Relaxed structures: Fm-3m Co2FeAl(110) on Fm-3m Pb(110)

3 cells of Co2FeAl(110) on 4 of Pb(110), with [1-1-2] along [1-10]; the film is strained by +1.5% and +1.5% in the plane and −1.7% along its normal. The learned potential PET-MAD placed the film on the substrate, for up to three pairs of terminations. DFT then relaxed up to 6 Å on each side of the interface, with the rest of the substrate held and the rest of the film rigid, and the same atoms of each slab alone.

The interface (18 Al, 36 Co, 18 Fe and 28 Pb atoms), relaxed in r2SCAN+rVV10:
100
Lattice="7.0181 0 0 0 9.9252 0 0 0 35.84" pbc="T T F"
Pb 3.505 4.96 6.65
Pb 7.014 4.96 6.65
Pb 3.505 9.923 6.65
Pb 7.014 9.923 6.65
Pb 1.746 2.477 8.133
Pb 5.255 2.477 8.133
Pb 1.746 7.439 8.133
Pb 5.255 7.439 8.133
Pb 0.004 0.001 9.963
Pb 3.513 0.001 9.963
Pb 0.004 4.963 9.963
Pb 3.513 4.963 9.963
Pb 1.754 2.481 11.697
Pb 5.264 2.481 11.697
Pb 1.754 7.444 11.697
Pb 5.264 7.444 11.697
Pb 3.497 5.428 13.865
Pb 6.973 5.461 13.856
Pb 3.524 9.334 13.915
Pb 0.053 9.12 14.182
Pb 5.076 2.462 14.835
Pb 1.596 2.406 14.867
Pb 1.715 7.474 16.841
Pb 5.289 7.469 16.848
Pb 3.444 0.492 17.034
Pb 6.843 4.473 17.032
Pb 6.797 0.845 17.14
Pb 3.345 4.335 17.05
Co 4.998 2.639 19.353
Co 0.313 5.96 19.381
Al 0.273 8.467 19.444
Co 2.628 9.272 19.408
Fe 4.992 0.151 19.492
Al 2.585 1.87 19.481
Fe 0.328 3.443 19.543
Co 2.622 4.318 19.508
Al 4.97 5.168 19.489
Fe 2.667 6.78 19.476
Co 4.959 7.635 19.462
Co 0.298 1.014 19.589
Fe 1.479 0.16 21.444
Co 3.802 0.994 21.414
Fe 3.818 3.472 21.416
Co 6.145 4.314 21.427
Al 1.446 5.152 21.437
Co 3.789 5.968 21.434
Fe 6.15 6.792 21.407
Co 1.465 7.617 21.4
Al 3.79 8.451 21.43
Co 6.134 9.275 21.436
Al 6.111 1.844 21.454
Co 1.457 2.658 21.468
Fe 4.974 0.171 23.42
Co 0.299 0.998 23.414
Al 2.643 1.821 23.424
Co 4.97 2.66 23.419
Fe 0.293 3.485 23.429
Co 2.638 4.31 23.406
Al 4.972 5.139 23.418
Co 0.29 5.965 23.41
Fe 2.631 6.791 23.418
Co 4.977 7.617 23.405
Al 0.299 8.439 23.415
Co 2.637 9.265 23.419
Fe 1.462 0.17 25.398
Co 3.802 0.997 25.398
Al 6.141 1.824 25.398
Co 1.462 2.651 25.398
Fe 3.802 3.478 25.398
Co 6.141 4.305 25.398
Al 1.462 5.132 25.398
Co 3.802 5.959 25.398
Fe 6.141 6.786 25.398
Co 1.462 7.613 25.398
Al 3.802 8.441 25.398
Co 6.141 9.268 25.398
Fe 4.972 0.17 27.36
Co 0.293 0.997 27.36
Al 2.632 1.824 27.36
Co 4.972 2.651 27.36
Fe 0.293 3.478 27.36
Co 2.632 4.305 27.36
Al 4.972 5.132 27.36
Co 0.293 5.959 27.36
Fe 2.632 6.786 27.36
Co 4.972 7.613 27.36
Al 0.293 8.441 27.36
Co 2.632 9.268 27.36
Fe 1.462 0.17 29.321
Co 3.802 0.997 29.321
Al 6.141 1.824 29.321
Co 1.462 2.651 29.321
Fe 3.802 3.478 29.321
Co 6.141 4.305 29.321
Al 1.462 5.132 29.321
Co 3.802 5.959 29.321
Fe 6.141 6.786 29.321
Co 1.462 7.613 29.321
Al 3.802 8.441 29.321
Co 6.141 9.268 29.321

The strained slab of Fm-3m Co2FeAl(110) alone (18 Al, 36 Co and 18 Fe atoms), relaxed in r2SCAN+rVV10:
72
Lattice="7.0181 0 0 0 9.9252 0 0 0 23.04" pbc="T T F"
Al 2.654 1.861 6.518
Al 4.993 5.17 6.518
Al 0.314 8.478 6.518
Co 0.31 1.04 6.561
Co 4.998 2.683 6.561
Co 2.649 4.348 6.561
Co 0.319 5.992 6.561
Co 4.989 7.656 6.561
Co 2.659 9.3 6.561
Fe 4.993 0.207 6.658
Fe 0.314 3.516 6.658
Fe 2.654 6.824 6.658
Fe 1.484 0.207 8.52
Co 3.822 1.038 8.537
Co 1.486 2.684 8.537
Fe 3.824 3.516 8.52
Co 6.161 4.347 8.537
Co 3.825 5.993 8.537
Fe 6.163 6.824 8.52
Co 1.482 7.655 8.537
Co 6.165 9.301 8.537
Al 6.163 1.861 8.55
Al 1.484 5.17 8.55
Al 3.824 8.478 8.55
Fe 4.993 0.207 10.525
Co 0.318 1.034 10.519
Al 2.654 1.861 10.527
Co 4.99 2.688 10.519
Fe 0.314 3.516 10.525
Co 2.657 4.343 10.519
Al 4.993 5.17 10.527
Co 0.311 5.997 10.519
Fe 2.654 6.824 10.525
Co 4.996 7.651 10.519
Al 0.314 8.478 10.527
Co 2.651 9.305 10.519
Fe 1.484 0.207 12.501
Co 3.824 1.034 12.501
Al 6.163 1.861 12.501
Co 1.484 2.688 12.501
Fe 3.824 3.516 12.501
Co 6.163 4.343 12.501
Al 1.484 5.17 12.501
Co 3.824 5.997 12.501
Fe 6.163 6.824 12.501
Co 1.484 7.651 12.501
Al 3.824 8.478 12.501
Co 6.163 9.305 12.501
Fe 4.993 0.207 14.462
Co 0.314 1.034 14.462
Al 2.654 1.861 14.462
Co 4.993 2.688 14.462
Fe 0.314 3.516 14.462
Co 2.654 4.343 14.462
Al 4.993 5.17 14.462
Co 0.314 5.997 14.462
Fe 2.654 6.824 14.462
Co 4.993 7.651 14.462
Al 0.314 8.478 14.462
Co 2.654 9.305 14.462
Fe 1.484 0.207 16.424
Co 3.824 1.034 16.424
Al 6.163 1.861 16.424
Co 1.484 2.688 16.424
Fe 3.824 3.516 16.424
Co 6.163 4.343 16.424
Al 1.484 5.17 16.424
Co 3.824 5.997 16.424
Fe 6.163 6.824 16.424
Co 1.484 7.651 16.424
Al 3.824 8.478 16.424
Co 6.163 9.305 16.424
